Relaxed structures from a DFT study of a vacancy of In next to a vacancy of P in InP (F-43m)

They can include metastable forms and reference structures, such as a clean host or a free molecule. Learned potentials proposed many of the starting structures, and made any amorphous part.

A periodic cell (127 In and 127 P atoms), relaxed in DD-r2SCAN (10.3% exact exchange):
254
Lattice="-11.784 11.784 11.784 11.784 -11.784 11.784 11.784 11.784 -11.784" pbc="T T T"
In 8.547 11.422 -8.547
P 10.379 10.25 -7.356
P 7.358 13.276 -7.359
In 8.848 8.797 -5.869
In 5.859 11.772 -5.859
P 10.326 7.345 -4.407
P 4.42 7.361 -4.42
P 7.372 10.305 -4.423
P 4.411 13.269 -4.412
In 2.953 5.865 -2.954
In 14.729 5.893 -2.955
In 8.834 5.879 -2.942
In 5.891 8.828 -2.945
In 11.791 8.839 -2.946
In 2.939 11.783 -2.94
In 8.828 11.772 -2.925
In 5.887 14.74 -2.933
In 2.924 17.71 -2.924
P 4.417 4.408 -1.468
P 10.312 4.413 -1.47
P 16.207 4.412 -1.479
P 1.478 7.354 -1.479
P 7.368 7.362 -1.473
P 13.26 7.361 -1.473
P 4.422 10.311 -1.477
P 10.316 10.305 -1.469
P 1.473 13.262 -1.473
P 7.361 13.259 -1.469
P 4.413 16.215 -1.476
P 1.466 19.187 -1.466
P 1.288 1.309 -1.289
In 2.913 2.814 -0.128
In 11.776 0 0
In 17.649 0.011 0.012
In 8.829 2.937 -0.005
In 14.708 2.956 -0.012
In -0.012 5.918 0.012
In 5.895 5.873 -0.009
In 11.777 5.894 -0.001
In 2.945 8.837 -0.008
In 8.839 8.832 0.004
In -0.001 11.791 0
In 5.889 11.783 0.006
In 2.946 14.74 0.001
In 0.009 17.7 -0.01
P 1.288 -1.289 1.31
P 1.533 4.428 1.404
P 4.404 1.466 1.466
P 10.309 1.473 1.474
P 16.17 1.468 1.469
P 7.366 4.413 1.475
P 13.252 4.422 1.476
P -1.469 7.397 1.469
P 4.439 7.377 1.458
P 10.312 7.363 1.477
P 1.478 10.315 1.468
P 7.371 10.314 1.472
P -1.474 13.259 1.474
P 4.42 13.261 1.472
P 1.475 16.21 1.47
P -1.466 19.163 1.466
In 2.913 -0.129 2.815
In 0.128 20.654 2.815
In 8.829 -0.005 2.938
In 5.88 2.923 2.924
In 11.774 2.949 2.949
In 17.631 2.929 2.929
In -2.93 5.937 2.929
In 2.986 5.915 2.935
In 8.837 5.886 2.947
In -2.95 11.793 2.949
In 2.952 11.788 2.945
In 0.005 14.739 2.938
In 5.898 14.731 2.947
In -2.924 17.688 2.924
In 2.955 17.689 2.939
In 14.708 -0.012 2.956
In 14.716 5.896 2.956
In 5.905 8.842 2.95
In 11.782 8.838 2.956
In 0.011 8.859 2.956
In 8.846 11.779 2.955
In 0.362 3.237 3.237
P 4.417 -1.469 4.409
P 10.312 -1.47 4.413
P 16.207 -1.479 4.412
P 1.533 1.404 4.428
P 7.366 1.475 4.413
P 13.252 1.475 4.422
P -1.492 4.425 4.425
P 4.423 4.413 4.413
P 10.316 4.427 4.428
P 16.207 4.418 4.419
P -4.419 7.361 4.419
P 1.479 7.361 4.412
P 7.369 7.363 4.419
P 13.259 7.371 4.431
P -1.476 10.315 4.422
P 4.421 10.311 4.416
P 10.314 10.309 4.427
P -4.428 13.251 4.428
P 1.47 13.256 4.413
P 7.37 13.259 4.418
P -1.475 16.202 4.413
P 4.421 16.203 4.415
P -4.413 19.144 4.413
P 1.468 19.15 4.409
In 2.953 -2.954 5.865
In 14.729 -2.956 5.893
In 8.834 -2.942 5.879
In -0.012 0.011 5.918
In 5.895 -0.01 5.873
In 11.777 -0.001 5.894
In -2.93 2.929 5.937
In 2.986 2.935 5.915
In 8.837 2.947 5.886
In 14.716 2.956 5.896
In -5.901 5.901 5.901
In 0.012 5.924 5.925
In 5.898 5.89 5.89
In 11.776 5.914 5.914
In 2.955 8.838 5.893
In 8.845 8.828 5.905
In -2.956 8.851 5.896
In -5.914 11.792 5.914
In 0 11.79 5.894
In 5.91 11.774 5.889
In -2.947 14.73 5.886
In 2.942 14.734 5.879
In -5.89 17.67 5.89
In 0.009 17.673 5.873
P 10.326 -4.407 7.345
P 4.406 13.241 7.345
P 4.42 -4.421 7.361
P 1.478 -1.479 7.354
P 7.368 -1.473 7.363
P 13.26 -1.473 7.362
P -1.469 1.468 7.397
P 4.439 1.457 7.377
P 10.312 1.477 7.364
P -4.419 4.418 7.361
P 1.479 4.412 7.361
P 7.369 4.419 7.363
P 13.259 4.431 7.371
P -7.369 7.368 7.368
P -1.486 7.372 7.372
P 4.423 7.363 7.364
P 10.328 7.393 7.393
P -4.432 10.308 7.371
P 1.473 10.307 7.362
P 7.375 10.316 7.366
P -7.394 13.239 7.393
P -1.478 13.255 7.364
P -4.419 16.198 7.363
P 1.473 16.2 7.363
In 8.848 -5.869 8.797
In 5.891 -2.946 8.829
In 11.791 -2.947 8.839
In 2.945 -0.008 8.837
In 8.839 0.004 8.832
In 5.905 2.95 8.842
In 11.782 2.956 8.838
In 2.955 5.893 8.839
In 8.845 5.905 8.829
In 0 8.844 8.844
In 5.918 8.83 8.83
In -2.957 11.785 8.838
In 2.946 11.776 8.839
In -5.905 14.722 8.829
In -0.005 14.729 8.832
In 5.868 14.719 8.797
In 0.012 2.956 8.859
In -2.956 5.896 8.851
In -5.927 8.86 8.86
In 11.712 8.939 8.939
In 8.969 11.655 8.87
In -8.94 11.856 8.939
P 10.379 -7.356 10.25
P 7.372 -4.423 10.305
P 4.422 -1.477 10.311
P 10.316 -1.469 10.305
P 1.478 1.468 10.315
P 7.371 1.472 10.314
P -1.476 4.422 10.315
P 4.421 4.416 10.311
P 10.314 4.426 10.309
P -4.432 7.371 10.308
P 1.472 7.361 10.307
P 7.375 7.366 10.316
P -7.403 10.317 10.318
P -1.479 10.311 10.311
P 4.429 10.305 10.305
P 7.356 13.188 10.25
P -4.427 13.254 10.309
P 1.469 13.252 10.305
P 10.474 10.495 10.495
In 8.547 -8.547 11.422
In 8.969 8.87 11.656
In 5.859 -5.86 11.772
In 2.939 -2.94 11.783
In 8.828 -2.925 11.772
In -0.001 0 11.791
In 5.889 0.006 11.783
In -2.95 2.949 11.794
In 2.952 2.945 11.788
In 8.846 2.955 11.779
In -5.914 5.914 11.792
In 0 5.894 11.79
In 5.91 5.889 11.775
In -2.957 8.838 11.785
In 2.946 8.839 11.777
In -5.916 11.774 11.774
In -8.94 8.939 11.856
P 4.406 7.345 13.241
P -7.394 7.393 13.239
P 7.356 10.25 13.188
P 7.358 -7.359 13.276
P 4.411 -4.412 13.269
P 1.473 -1.473 13.262
P 7.361 -1.469 13.26
P -1.474 1.473 13.259
P 4.42 1.471 13.261
P -4.428 4.427 13.251
P 1.47 4.413 13.256
P 7.37 4.418 13.259
P -1.478 7.363 13.256
P -4.427 10.309 13.254
P 1.469 10.305 13.252
In 5.887 -2.933 14.74
In 2.946 0.001 14.74
In 0.005 2.937 14.739
In 5.898 2.946 14.731
In -2.947 5.886 14.731
In 2.942 5.879 14.734
In -5.905 8.828 14.723
In -0.005 8.832 14.729
In 5.868 8.797 14.719
P 4.413 -1.476 16.215
P 1.475 1.47 16.211
P -1.475 4.413 16.202
P 4.421 4.414 16.203
P -4.419 7.363 16.199
P 1.473 7.362 16.2
In 2.924 -2.924 17.711
In 0.009 -0.01 17.7
In -2.924 2.923 17.688
In 2.955 2.938 17.689
In -5.89 5.89 17.67
In 0.009 5.873 17.673
P -4.414 4.413 19.145
P 1.466 -1.467 19.187
P -1.466 1.466 19.164
P 1.468 4.408 19.15
In 0.128 2.814 20.654

A periodic cell (127 In and 127 P atoms, charge -2), relaxed in DD-r2SCAN (10.3% exact exchange):
254
Lattice="-11.784 11.784 11.784 11.784 -11.784 11.784 11.784 11.784 -11.784" pbc="T T T"
In 8.841 11.783 -8.837
P 13.263 7.366 -7.361
P 10.315 10.308 -7.362
P 7.371 13.259 -7.361
In 5.888 5.887 -5.888
In 8.837 8.838 -5.892
In 5.891 11.784 -5.888
P 7.361 4.407 -4.409
P 13.262 4.418 -4.412
P 4.418 7.361 -4.414
P 10.318 7.363 -4.417
P 7.368 10.308 -4.411
In 8.832 5.901 -2.955
In 14.748 5.898 -2.952
In 5.877 14.733 -2.959
In 2.941 5.889 -2.943
In 5.888 8.834 -2.941
In 11.794 8.841 -2.941
In 8.839 11.787 -2.939
P 4.408 4.41 -1.464
P 10.342 4.425 -1.479
P 16.231 4.43 -1.483
P 7.361 7.355 -1.461
P 13.262 7.358 -1.472
P 4.416 10.314 -1.474
P 10.312 10.309 -1.466
P 7.357 13.262 -1.476
P 4.419 16.212 -1.477
P 13.234 1.469 -1.413
In 8.646 3.114 -0.168
In 17.673 0.006 0.008
In 2.949 2.922 0.024
In 14.748 2.967 -0.021
In 5.877 5.882 0.014
In 11.817 5.887 0.033
In 2.942 8.837 -0.002
In 8.84 8.833 0.008
In 5.889 11.785 0.001
In 2.944 14.733 -0.009
In 2.952 20.609 -0.004
In 5.931 -0.119 0.132
In 11.672 0.337 0.358
P 13.198 -1.429 1.506
P -1.468 1.473 1.473
P 4.421 1.465 1.481
P 16.196 1.47 1.477
P 1.466 4.419 1.476
P 7.325 4.394 1.528
P 13.234 4.359 1.477
P 16.195 7.348 1.478
P -1.476 7.37 1.474
P 4.41 7.362 1.484
P 10.309 7.354 1.475
P 1.471 10.313 1.474
P 7.361 10.307 1.477
P 4.418 13.26 1.474
P 1.478 16.206 1.476
P -1.472 19.142 1.47
P 1.474 22.089 1.472
P 7.529 -1.283 1.657
In 11.672 2.589 2.609
In 5.983 -2.847 2.873
In 17.673 2.938 2.94
In 14.706 5.851 2.935
In 11.786 8.828 2.945
In 2.951 11.78 2.948
In 8.836 11.785 2.949
In 0.005 14.726 2.942
In 5.895 14.742 2.943
In -2.945 17.669 2.943
In 2.964 17.692 2.938
In 0.005 20.616 2.943
In 11.695 -2.857 3.045
In 2.961 -0.009 2.955
In 14.721 -0.021 2.967
In 0 2.951 2.963
In 8.881 5.834 2.959
In -2.943 5.897 2.956
In 2.94 5.879 2.964
In -0.003 8.841 2.951
In 5.902 8.82 2.958
In 5.931 2.814 3.065
P 10.146 -1.293 4.24
P 7.529 1.289 4.229
P 10.343 4.218 4.262
P 7.368 -4.38 4.412
P 13.248 -4.405 4.409
P 4.442 -1.469 4.415
P 16.216 -1.484 4.43
P 13.198 1.441 4.375
P 1.474 1.475 4.426
P -1.466 4.442 4.445
P 4.42 4.409 4.413
P 16.198 4.406 4.417
P 7.378 7.327 4.409
P 13.244 7.334 4.409
P -4.416 7.369 4.434
P 1.468 7.372 4.431
P -1.477 10.313 4.428
P 4.418 10.301 4.428
P 10.307 10.302 4.418
P -4.423 13.253 4.423
P 1.477 13.255 4.424
P 7.36 13.258 4.422
P -1.472 16.197 4.422
P 4.424 16.211 4.423
P -4.416 19.141 4.422
In 8.915 -2.84 5.787
In 11.695 -0.099 5.803
In 5.983 0.073 5.793
In 8.757 2.834 5.774
In 14.675 2.915 5.836
In 11.751 5.759 5.778
In 5.915 -5.858 5.868
In 11.782 -5.869 5.89
In 2.973 -2.927 5.873
In 14.715 -2.949 5.896
In 0.005 0.003 5.898
In -2.945 2.955 5.901
In 2.952 2.951 5.905
In -0.009 5.933 5.94
In 5.891 5.867 5.899
In 17.668 5.884 5.893
In -2.946 8.844 5.921
In 2.934 8.843 5.917
In 8.838 8.81 5.886
In 14.718 8.813 5.887
In -5.882 11.772 5.91
In 0.002 11.785 5.902
In 5.888 11.782 5.901
In 11.781 11.779 5.889
In -2.944 14.722 5.898
In 2.957 14.733 5.894
In 0.01 17.672 5.889
P 10.296 -4.391 7.337
P 7.368 -1.466 7.327
P 4.437 1.46 7.341
P 10.305 1.462 7.319
P 16.184 1.479 7.343
P 7.39 4.39 7.329
P 13.243 4.396 7.341
P 10.325 7.294 7.301
P 7.369 -7.355 7.353
P 13.251 -7.363 7.363
P 4.425 -4.413 7.359
P 1.479 -1.476 7.365
P 13.248 -1.462 7.351
P -1.472 1.476 7.373
P -4.413 4.431 7.375
P 1.469 4.43 7.378
P -7.365 7.362 7.367
P -1.459 7.429 7.436
P 4.419 7.363 7.368
P -4.406 10.321 7.403
P 1.46 10.321 7.397
P 7.368 10.297 7.361
P 13.252 10.299 7.358
P -1.475 13.255 7.376
P 4.411 13.252 7.383
P 10.308 13.256 7.36
In 11.782 -8.838 8.838
In 8.847 -5.869 8.815
In 5.915 -2.922 8.804
In 11.782 -2.944 8.815
In 2.964 0.008 8.822
In 8.836 0.003 8.793
In 14.718 -0.003 8.821
In 5.893 2.948 8.81
In 11.756 2.914 8.8
In 8.834 5.867 8.81
In 14.715 5.875 8.816
In 5.884 8.838 8.847
In 11.775 8.79 8.797
In 8.841 11.774 8.833
In -5.907 14.716 8.848
In 0.033 14.698 8.843
In 5.909 14.734 8.827
In -0.003 2.956 8.852
In -2.95 5.92 8.863
In 2.931 5.914 8.855
In -5.893 8.832 8.864
In -8.844 11.766 8.851
In -2.903 11.772 8.896
In 2.922 11.795 8.879
In -0.033 8.952 8.971
P 13.25 -10.313 10.311
P 10.306 -7.357 10.303
P 7.369 -4.407 10.301
P 13.251 -4.417 10.309
P 4.424 -1.477 10.303
P 10.309 -1.466 10.297
P 1.478 1.47 10.308
P 7.364 1.472 10.297
P 13.254 1.477 10.302
P -1.473 4.431 10.322
P 4.419 4.423 10.303
P 10.311 4.408 10.299
P -4.394 7.401 10.34
P 1.459 7.389 10.334
P 7.371 7.355 10.299
P 13.253 7.352 10.3
P -7.364 10.317 10.322
P 4.414 10.313 10.325
P 10.318 10.286 10.289
P -4.459 13.202 10.336
P 7.371 13.252 10.309
P -1.441 10.468 10.512
In 8.843 -8.835 11.782
In 5.909 -5.88 11.78
In 11.782 -5.891 11.784
In 2.957 -2.948 11.781
In 8.844 -2.937 11.772
In 0.005 0.004 11.788
In 5.895 0.003 11.772
In 11.781 0 11.771
In 8.829 2.944 11.771
In -2.955 2.96 11.786
In 2.944 2.955 11.781
In -5.891 5.92 11.782
In -0.028 5.93 11.816
In 5.877 5.905 11.781
In 11.781 5.879 11.774
In 8.839 8.83 11.776
In 2.891 8.894 11.816
In 11.784 11.767 11.779
In -3.027 8.957 11.897
P 7.371 -7.363 13.262
P 1.477 -1.478 13.259
P 7.36 -1.476 13.256
P -1.477 1.476 13.257
P 4.418 1.472 13.254
P 10.307 1.473 13.254
P -4.42 4.434 13.259
P 1.47 4.428 13.253
P 7.357 4.422 13.252
P -7.347 7.389 13.27
P -1.479 7.412 13.268
P 4.4 7.387 13.251
P 7.371 10.307 13.255
In 5.888 -2.955 14.732
In 2.951 -0.002 14.734
In 8.836 -0.003 14.729
In 5.889 2.946 14.73
In -0.003 2.959 14.73
In -2.948 5.938 14.727
In 2.934 5.909 14.733
In 5.891 8.834 14.73
P 4.418 -1.482 16.213
P 1.471 1.472 16.201
P -1.475 4.433 16.196
P 4.416 4.421 16.2
In 2.942 2.949 17.677
In -2.94 2.958 17.667
P 4.41 1.463 19.152

A periodic cell (127 In and 127 P atoms, charge +1, net moment 1 μB), relaxed in r2SCAN:
254
Lattice="-11.8135 11.8135 11.8135 11.8135 -11.8135 11.8135 11.8135 11.8135 -11.8135" pbc="T T T"
In 11.804 8.853 -8.851
P 7.38 7.383 -7.382
P 10.324 10.335 -7.39
In 8.862 8.855 -5.902
In 5.914 11.817 -5.914
In 11.8 11.8 -5.909
In 8.856 14.763 -5.91
In 17.602 5.976 -5.756
In 14.789 8.725 -5.805
P 13.27 10.306 -4.458
P 7.385 4.428 -4.429
P 13.317 4.461 -4.414
P 4.435 7.376 -4.428
P 10.338 7.379 -4.43
P 7.382 10.337 -4.433
P 4.437 13.29 -4.43
P 10.33 13.283 -4.433
P 7.382 16.241 -4.432
In 11.836 2.975 -2.96
In 8.863 5.907 -2.955
In 14.863 6 -3.025
In 5.911 8.861 -2.954
In 8.857 11.807 -2.951
In 5.911 14.769 -2.952
In 2.959 17.726 -2.95
In 17.708 2.978 -2.942
In 2.956 5.907 -2.948
In 11.812 8.849 -2.939
In 2.978 11.821 -2.94
P 13.299 1.491 -1.476
P 19.193 1.488 -1.476
P 4.43 4.426 -1.473
P 10.338 4.429 -1.478
P 16.248 4.472 -1.481
P 1.471 7.377 -1.47
P 7.385 7.384 -1.476
P 13.294 7.361 -1.491
P 4.436 10.334 -1.466
P 10.331 10.333 -1.473
P 1.477 13.282 -1.469
P 7.38 13.286 -1.476
P 4.427 16.24 -1.477
In 17.721 0.011 -0.003
In 23.609 0.008 -0.009
In 2.942 2.954 -0.004
In 8.863 2.951 -0.014
In 14.786 2.986 -0.019
In 5.903 5.912 -0.006
In 11.82 5.905 -0.009
In 14.767 8.81 -0.001
In 2.957 8.853 0.001
In 8.858 8.859 0.007
In 0.035 11.804 0.047
In 5.908 11.818 0.013
In 11.811 11.8 0.004
In 2.957 14.768 0.011
In 8.861 14.755 -0.002
In 0.003 17.722 0.01
In 5.901 17.721 -0.003
In 2.952 20.666 -0.004
P 13.302 -1.464 1.465
P 19.192 -1.473 1.473
P 4.422 1.468 1.476
P 10.339 1.476 1.474
P 16.242 1.491 1.468
P 22.142 1.481 1.474
P 1.473 4.428 1.476
P 7.395 4.437 1.467
P 13.289 4.429 1.477
P -1.476 7.382 1.485
P 4.432 7.38 1.482
P 10.339 7.379 1.476
P 16.257 7.361 1.473
P 1.496 10.322 1.502
P 7.384 10.339 1.484
P 13.296 10.326 1.47
P -1.476 13.283 1.485
P 4.433 13.298 1.49
P 10.337 13.286 1.479
P 1.477 16.242 1.48
P 7.368 16.227 1.467
P 4.423 19.19 1.482
P 1.451 22.135 1.457
In 2.906 -0.009 2.918
In 8.849 -0.019 2.897
In 14.783 0.009 2.945
In -0.01 2.954 2.949
In 5.893 2.985 2.914
In 11.819 2.955 2.948
In 17.726 2.975 2.931
In 2.943 5.908 2.95
In 14.775 5.905 2.946
In 20.666 0.005 2.95
In 8.862 5.915 2.955
In -0.01 8.853 2.962
In 5.904 8.866 2.955
In 11.814 8.856 2.953
In -2.952 11.8 2.966
In 2.962 11.821 2.971
In 8.856 11.819 2.963
In 0.004 14.768 2.963
In 5.896 14.781 2.986
In -2.949 17.724 2.965
In 2.948 17.712 2.974
P 4.362 -1.552 4.406
P 10.354 -1.451 4.413
P 16.249 -1.475 4.423
P 1.468 1.47 4.429
P 7.411 1.485 4.411
P 13.292 1.476 4.427
P 19.19 1.486 4.419
P -1.481 4.427 4.432
P 4.426 4.426 4.433
P 10.336 4.424 4.431
P 16.245 4.429 4.429
P -4.43 7.379 4.429
P 1.478 7.381 4.436
P 7.383 7.387 4.43
P 13.291 7.379 4.427
P -1.471 10.336 4.443
P 4.434 10.338 4.439
P 10.337 10.337 4.429
P -4.428 13.283 4.437
P 1.479 13.294 4.438
P 7.384 13.299 4.441
P -1.479 16.24 4.434
P 1.468 19.196 4.429
P 4.439 16.273 4.462
In 9.158 -3.298 5.609
In 5.559 0.278 5.582
In 14.792 -2.967 5.893
In 11.87 -0.019 5.917
In 2.907 2.982 5.9
In 8.845 2.995 5.922
In 14.781 2.951 5.903
In -5.906 5.907 5.904
In -0.012 5.91 5.902
In 5.893 5.927 5.898
In 11.812 5.915 5.904
In -2.958 8.855 5.905
In 2.95 8.865 5.91
In 8.858 8.867 5.909
In 14.76 8.859 5.909
In -5.91 11.807 5.909
In 0.003 11.818 5.914
In 5.902 11.825 5.917
In 11.803 11.819 5.911
In -2.951 14.763 5.911
In 2.949 14.785 5.915
In -5.902 17.712 5.905
In 0.008 17.71 5.912
P 7.368 -7.352 7.399
P 13.299 -7.4 7.399
P 13.328 -1.483 7.386
P 4.393 1.488 7.423
P 10.356 1.485 7.356
P 1.46 4.437 7.398
P 13.3 4.437 7.372
P 7.38 4.458 7.387
P -1.479 7.383 7.387
P 4.425 7.386 7.389
P 10.337 7.387 7.383
P -4.427 10.337 7.385
P 1.48 10.341 7.388
P 7.382 10.341 7.384
P 13.283 10.339 7.383
P -7.384 13.286 7.387
P -1.466 13.3 7.39
P 4.429 13.302 7.387
P 10.325 13.299 7.383
P 10.343 -4.478 7.451
P 4.588 -4.206 7.571
In 11.852 -2.944 8.848
In 5.918 2.986 8.849
In 11.781 -8.847 8.87
In 2.923 -0.083 8.855
In -0.007 2.933 8.861
In 11.853 2.985 8.874
In -2.952 5.898 8.855
In 2.953 5.908 8.864
In 8.869 5.927 8.874
In -5.907 8.861 8.855
In 0.005 8.859 8.854
In 5.907 8.868 8.86
In 11.811 8.866 8.863
In -2.947 11.817 8.852
In 2.956 11.825 8.859
In 8.85 11.825 8.864
In -5.909 14.769 8.855
In 8.709 -5.838 8.978
In 9.185 0.278 9.207
P 7.196 -4.206 10.179
P 13.276 -10.329 10.334
P 10.305 -7.354 10.327
P 1.483 1.452 10.331
P -1.476 4.421 10.339
P 4.426 4.419 10.341
P 10.334 4.426 10.34
P -4.432 7.376 10.331
P 1.475 7.381 10.341
P 7.377 7.386 10.341
P 13.285 7.38 10.335
P -7.394 10.334 10.33
P -1.47 10.339 10.331
P 4.431 10.343 10.336
P 10.327 10.338 10.332
P -4.43 13.29 10.33
P 10.361 -1.552 10.405
P 4.408 -1.496 10.358
P 7.344 1.488 10.374
In 5.978 -5.814 11.717
In 8.851 -8.842 11.818
In 11.792 -5.915 11.819
In 8.758 -3.088 11.791
In 5.911 -0.083 11.843
In 2.953 2.927 11.813
In 0.004 5.895 11.812
In 5.902 5.908 11.813
In -2.94 8.846 11.789
In 2.962 8.859 11.804
In 8.857 8.865 11.817
In -5.921 11.821 11.788
In 0.008 11.823 11.797
In 8.867 2.982 11.859
P 7.367 -7.352 13.263
P 7.411 -1.507 13.31
P 4.435 1.452 13.284
P 1.48 4.416 13.287
P 7.369 4.437 13.307
P -1.481 7.375 13.293
P 4.426 7.381 13.292
P 10.33 7.381 13.289
P -4.433 10.331 13.252
In -2.964 5.87 14.745
In 0.039 8.847 14.728
In -5.895 8.87 14.728
In 8.854 -5.917 14.759
In 5.892 -2.964 14.768
In 2.949 -0.014 14.769
In -0.003 2.948 14.77
In 5.905 2.933 14.773
In 2.955 5.895 14.763
In 5.912 8.859 14.761
P 4.426 -1.481 16.249
P 1.474 1.472 16.243
P -1.483 4.429 16.249
P 4.428 4.421 16.242
P -4.498 7.335 16.237
P 1.474 7.375 16.248
In 2.955 2.941 17.719
In -2.979 2.978 17.745
In 0.022 5.87 17.731
P 4.429 -4.43 19.195
In 2.94 0.004 20.672
